Relaxed structures: SrAgGe3

In SrAgGe3, every Ge atom was replaced by Si, Ga or Sn. Each began in the structure of SrAgGe3, and the atoms and the lattice relaxed within its symmetry.

SrAgSi3 (I4mm), relaxed in r2SCAN:
{"group": "I4mm", "cell": {"a": 4.375, "c": 10.286}, "sites": [["Ag", "2a", 0, 0, 0.6293], ["Si", "2a", 0, 0, 0.3805], ["Si", "4b", 0, 0.5, 0.2599], ["Sr", "2a", 0, 0, 0.0035]]}

SrAgGa3 (I4mm), relaxed in r2SCAN:
{"group": "I4mm", "cell": {"a": 4.331, "c": 11.345}, "sites": [["Ag", "2a", 0, 0, 0.6221], ["Ga", "2a", 0, 0, 0.392], ["Ga", "4b", 0, 0.5, 0.2575], ["Sr", "2a", 0, 0, 0.0041]]}

SrAgSi3 (I4mm), held on the lattice of SrAgGe3, relaxed in r2SCAN:
{"group": "I4mm", "cell": {"a": 4.567, "c": 10.526}, "sites": [["Ag", "2a", 0, 0, 0.6337], ["Si", "2a", 0, 0, 0.3776], ["Si", "4b", 0, 0.5, 0.2589], ["Sr", "2a", 0, 0, 0.0039]]}

SrAgSi3 (I4mm), held on the lattice of SrAgGe3, relaxed in PBEsol:
{"group": "I4mm", "cell": {"a": 4.53, "c": 10.434}, "sites": [["Ag", "2a", 0, 0, 0.6334], ["Si", "2a", 0, 0, 0.3794], ["Si", "4b", 0, 0.5, 0.2587], ["Sr", "2a", 0, 0, 0.0029]]}
